Relaxed structures: Pmn21 AgCd2GaS4(100) on P213 RuSi(100)

1 cell of AgCd2GaS4(100) on 2 of RuSi(100), with [010] along [011]; the film is strained by +0.6% and −3.7% in the plane and +2.0% along its normal. The learned potential PET-MAD placed the film on the substrate, for up to three pairs of terminations. DFT then relaxed up to 6 Å on each side of the interface, with the rest of the substrate held and the rest of the film rigid, and the same atoms of each slab alone.

The interface (6 Ag, 12 Cd, 6 Ga, 40 Ru, 24 S and 40 Si atoms), relaxed in r2SCAN+rVV10:
128
Lattice="4.7012 4.7012 0 -4.7012 4.7012 0 0 0 60.48" pbc="T T F"
Ru 0.489 2.013 6.844
Ru 0.489 6.714 6.844
Si -1.817 2.802 6.875
Si -1.817 7.503 6.875
Si -4.279 4.338 7.571
Si 0.423 4.338 7.571
Ru -1.85 5.182 7.726
Ru 2.851 5.182 7.726
Si -0.424 1.938 9.065
Ru -2.861 2.915 9.059
Ru 1.84 2.915 9.059
Si -0.424 6.639 9.065
Si -2.748 5.135 9.939
Si 1.954 5.135 9.939
Ru -0.55 4.15 10.078
Ru -0.55 8.851 10.078
Ru 0.548 1.786 11.297
Ru 0.548 6.488 11.297
Si -1.935 2.766 11.45
Si 2.766 2.766 11.45
Si -4.288 4.288 12.27
Si 0.413 4.288 12.27
Ru -1.786 5.266 12.422
Ru 2.915 5.266 12.422
Ru -2.915 2.915 13.643
Ru 1.786 2.915 13.643
Si -0.413 1.938 13.795
Si -0.413 6.639 13.795
Si -2.763 5.114 14.62
Si 1.938 5.114 14.62
Ru -0.565 4.136 14.772
Ru 4.136 4.136 14.772
Ru 0.565 1.786 15.993
Ru 0.565 6.487 15.993
Si -1.938 2.763 16.145
Si 2.763 2.763 16.145
Si -4.288 4.288 16.971
Si 0.413 4.288 16.971
Ru -1.786 5.266 17.123
Ru 2.915 5.266 17.123
Ru -2.915 2.915 18.344
Ru 1.786 2.915 18.344
Si -0.413 1.938 18.496
Si -0.413 6.639 18.496
Si -2.763 5.114 19.322
Si 1.938 5.114 19.322
Ru -0.565 4.136 19.474
Ru 4.136 4.136 19.474
Ru 0.565 1.786 20.695
Ru 0.565 6.487 20.695
Si -1.938 2.763 20.847
Si 2.763 2.763 20.847
Si -4.288 4.288 21.672
Si 0.413 4.288 21.672
Ru -1.786 5.266 21.824
Ru 2.915 5.266 21.824
Ru -2.915 2.915 23.045
Ru 1.786 2.915 23.045
Si -0.413 1.938 23.197
Si -0.413 6.639 23.197
Si -2.77 5.112 24.035
Si 1.928 5.114 24.027
Ru -0.553 4.136 24.163
Ru -0.555 8.841 24.16
Ru 0.55 1.796 25.389
Ru 0.539 6.499 25.383
Si -1.963 2.805 25.538
Si 2.752 2.786 25.537
Si 0.418 4.291 26.429
Ru -1.825 5.258 26.426
Ru 2.864 5.275 26.412
Si 0.391 9.003 26.432
Ru 1.837 2.813 27.749
Ru 1.802 7.554 27.743
Si -0.427 1.95 27.886
Si -0.436 6.646 27.916
Si 1.804 5.162 28.583
Ru -0.495 4.333 28.744
Si -2.858 5.173 28.705
Ru 4.127 4.312 28.781
Cd -2.355 2.626 30.476
Cd 2.407 2.786 30.466
S -4.02 4.686 30.702
S -0.009 3.679 31.038
Ga 0.12 5.163 32.745
S 2.174 6.123 32.684
S -1.482 6.755 32.717
Ag 4.047 4.476 32.929
Cd -2.231 2.841 34.749
S 0.009 4.014 34.705
Cd 1.809 2.259 34.799
S -3.964 4.673 35.003
Ga 4.17 4.544 36.88
Ag 0.217 5.305 36.881
S 2.604 6.195 36.88
S -1.473 7.181 36.88
S -4.029 4.678 38.808
Cd 1.822 2.227 38.952
Cd -2.211 2.915 38.959
S 0.054 4.033 39.103
Ag 4.1 4.51 41.027
Ga 0.182 5.237 41.03
S 2.221 6.207 41.03
S -1.463 6.805 41.031
S 0.057 4.031 42.957
Cd 1.82 2.222 43.108
Cd -2.21 2.917 43.101
S -4.032 4.675 43.25
Ga 4.17 4.544 45.178
Ag 0.217 5.305 45.179
S 2.604 6.195 45.178
S -1.473 7.181 45.178
S -4.029 4.678 47.105
Cd 1.822 2.227 47.25
Cd -2.211 2.915 47.257
S 0.054 4.033 47.401
Ag 4.008 4.468 49.243
Ga 0.181 5.24 49.321
S 2.216 6.244 49.35
S -1.515 6.761 49.351
S 0.055 4.029 51.238
Cd 1.808 2.189 51.49
Cd -2.189 2.866 51.513
S -4.045 4.637 51.455
Ga 3.726 4.497 52.974
Ag 0.382 5.836 52.997
S -1.589 7.204 53.618
S 2.747 6.307 53.682

The strained slab of Pmn21 AgCd2GaS4(100) alone (6 Ag, 12 Cd, 6 Ga and 24 S atoms), relaxed in r2SCAN+rVV10:
48
Lattice="4.7012 4.7012 0 -4.7012 4.7012 0 0 0 38.4" pbc="T T F"
S -4.265 4.639 7.475
S -0.005 4.116 8.041
Cd -2.392 3.39 8.327
Cd 1.269 2.016 8.413
Ag 4.282 4.574 9.85
Ga 0.17 5.274 9.972
S 2.247 6.21 9.987
S -1.468 6.885 9.984
S 0.041 4.06 11.908
Cd 1.825 2.261 12.065
Cd -2.221 2.923 12.055
S -4.031 4.701 12.182
Ga 4.176 4.56 14.123
Ag 0.223 5.321 14.123
S 2.61 6.211 14.123
S -1.467 7.197 14.123
S -4.023 4.694 16.05
Cd 1.828 2.243 16.195
Cd -2.205 2.931 16.202
S 0.06 4.049 16.346
Ag 4.106 4.526 18.27
Ga 0.189 5.253 18.273
S 2.228 6.223 18.273
S -1.457 6.821 18.274
S 0.064 4.047 20.199
Cd -2.204 2.934 20.344
Cd 1.826 2.239 20.351
S -4.026 4.691 20.492
Ga 4.176 4.56 22.421
Ag 0.223 5.321 22.421
S 2.61 6.211 22.421
S -1.467 7.197 22.421
S -4.023 4.694 24.348
Cd 1.828 2.243 24.493
Cd -2.205 2.931 24.5
S 0.06 4.049 24.644
Ag 4.014 4.484 26.485
Ga 0.187 5.256 26.564
S 2.223 6.26 26.593
S -1.508 6.777 26.594
S 0.062 4.045 28.48
Cd 1.814 2.206 28.733
S -4.039 4.653 28.698
Cd -2.183 2.882 28.756
Ga 3.733 4.513 30.216
Ag 0.388 5.852 30.24
S 2.753 6.323 30.925
S -1.582 7.22 30.86

The interface (6 Ag, 12 Cd, 6 Ga, 40 Ru, 24 S and 40 Si atoms), relaxed in r2SCAN+rVV10:
128
Lattice="4.7012 4.7012 0 -4.7012 4.7012 0 0 0 60.48" pbc="T T F"
Ru 0.489 2.013 6.799
Si -1.817 2.802 6.831
Ru 0.489 6.714 6.799
Si -1.817 7.503 6.831
Si -4.279 4.338 7.527
Si 0.423 4.338 7.527
Ru -1.85 5.182 7.681
Ru 2.851 5.182 7.681
Si -0.424 1.938 9.021
Ru -2.861 2.915 9.014
Ru 1.84 2.915 9.014
Si -0.424 6.639 9.021
Si -2.748 5.135 9.894
Si 1.954 5.135 9.894
Ru -0.55 4.15 10.033
Ru -0.55 8.851 10.033
Ru 0.548 1.786 11.253
Ru 0.548 6.488 11.253
Si -1.935 2.766 11.405
Si 2.766 2.766 11.405
Si -4.288 4.288 12.225
Si 0.413 4.288 12.225
Ru -1.786 5.266 12.377
Ru 2.915 5.266 12.377
Ru -2.915 2.915 13.598
Ru 1.786 2.915 13.598
Si -0.413 1.938 13.75
Si -0.413 6.639 13.75
Si -2.763 5.114 14.576
Si 1.938 5.114 14.576
Ru -0.565 4.136 14.728
Ru 4.136 4.136 14.728
Ru 0.565 1.786 15.949
Ru 0.565 6.487 15.949
Si -1.938 2.763 16.101
Si 2.763 2.763 16.101
Si -4.288 4.288 16.926
Si 0.413 4.288 16.926
Ru -1.786 5.266 17.078
Ru 2.915 5.266 17.078
Ru -2.915 2.915 18.299
Ru 1.786 2.915 18.299
Si -0.413 1.938 18.451
Si -0.413 6.639 18.451
Si -2.763 5.114 19.277
Si 1.938 5.114 19.277
Ru -0.565 4.136 19.429
Ru 4.136 4.136 19.429
Ru 0.565 1.786 20.65
Ru 0.565 6.487 20.65
Si -1.938 2.763 20.802
Si 2.763 2.763 20.802
Si -4.288 4.288 21.628
Si 0.413 4.288 21.628
Ru -1.786 5.266 21.78
Ru 2.915 5.266 21.78
Ru -2.915 2.915 23.001
Ru 1.786 2.915 23.001
Si -0.413 1.938 23.153
Si -0.413 6.639 23.153
Si -2.772 5.115 23.99
Si 1.93 5.108 23.985
Ru -0.558 4.134 24.11
Ru -0.549 8.842 24.114
Ru 0.545 1.812 25.348
Ru 0.547 6.491 25.332
Si -1.957 2.794 25.483
Si 2.755 2.806 25.505
Si -4.289 4.315 26.385
Si 0.392 4.281 26.376
Ru -1.844 5.279 26.379
Ru 2.879 5.269 26.368
Ru 1.815 7.536 27.669
Ru 1.828 2.839 27.756
Si -0.414 6.61 27.824
Si -0.427 1.928 27.903
Si -2.85 5.14 28.61
Si 1.795 5.207 28.567
Ru -0.554 4.268 28.702
Ru 4.178 4.335 28.692
Ag -2.266 2.496 30.31
Ga 2.267 2.791 30.336
S 0.708 4.553 30.672
S -0.249 8.061 30.819
S -2.777 6.33 32.33
Cd -0.265 0.431 32.57
Cd -0.899 4.752 32.651
S -1.841 2.37 32.792
Ag 2.247 2.87 34.533
S 0.621 4.833 34.642
Ga 1.541 6.897 34.651
S -0.066 8.491 34.698
S -1.949 2.344 36.564
Cd -0.131 0.581 36.716
Cd -0.799 4.594 36.709
S -2.567 6.401 36.86
Ga 2.263 2.903 38.787
S 0.617 4.471 38.788
Ag 1.479 6.878 38.784
S -0.399 8.575 38.787
S -2.563 6.399 40.714
Cd -0.13 0.584 40.858
Cd -0.801 4.59 40.865
S -1.952 2.341 41.007
Ag 2.297 2.971 42.935
S 0.607 4.848 42.935
Ga 1.549 6.912 42.935
S -0.017 8.562 42.935
S -1.949 2.344 44.862
Cd -0.131 0.581 45.014
Cd -0.799 4.594 45.007
S -2.567 6.401 45.158
Ga 2.263 2.903 47.085
S 0.617 4.471 47.086
Ag 1.479 6.878 47.082
S -0.399 8.575 47.085
S -2.579 6.412 49.025
Cd -0.147 0.573 49.145
Cd -0.798 4.605 49.152
S -1.948 2.351 49.297
S 0.614 4.844 51.222
Ga 1.545 6.924 51.236
S -0.064 8.56 51.22
Ag 2.255 2.807 51.357
Cd 0.103 1.117 52.792
Cd -1.268 4.779 52.88
S -1.997 2.393 53.164
S -2.522 6.65 53.731

The strained slab of Pmn21 AgCd2GaS4(100) alone (6 Ag, 12 Cd, 6 Ga and 24 S atoms), relaxed in r2SCAN+rVV10:
48
Lattice="4.7012 4.7012 0 -4.7012 4.7012 0 0 0 38.4" pbc="T T F"
S 0.491 4.378 7.475
S -0.407 8.71 7.538
Ga 2.3 3.396 8.182
Ag 0.963 6.74 8.165
Cd -0.769 4.615 9.644
Cd -0.095 0.614 9.665
S -2.543 6.47 9.705
S -1.931 2.37 9.922
S 0.561 4.899 11.804
Ga 1.554 6.939 11.835
S 0.039 8.639 11.805
Ag 2.334 3.103 11.931
S -1.946 2.366 13.758
Cd -0.129 0.603 13.91
Cd -0.796 4.616 13.903
S -2.564 6.422 14.054
Ga 2.265 2.924 15.981
S 0.62 4.492 15.982
Ag 1.482 6.899 15.978
S -0.397 8.596 15.981
S -2.561 6.42 17.907
Cd -0.127 0.605 18.052
Cd -0.799 4.611 18.059
S -1.949 2.363 18.201
Ag 2.3 2.993 20.129
S 0.61 4.869 20.129
Ga 1.552 6.933 20.129
S -0.014 8.584 20.129
S -1.946 2.366 22.056
Cd -0.129 0.603 22.208
Cd -0.796 4.616 22.201
S -2.564 6.422 22.352
Ga 2.265 2.924 24.279
S 0.62 4.492 24.28
Ag 1.482 6.899 24.276
S -0.397 8.596 24.279
S -2.577 6.433 26.219
Cd -0.144 0.594 26.339
Cd -0.795 4.626 26.346
S -1.946 2.372 26.491
S 0.616 4.865 28.416
Ga 1.547 6.945 28.429
S -0.062 8.581 28.414
Ag 2.257 2.829 28.55
Cd 0.105 1.138 29.986
Cd -1.265 4.8 30.074
S -1.995 2.414 30.358
S -2.519 6.671 30.925
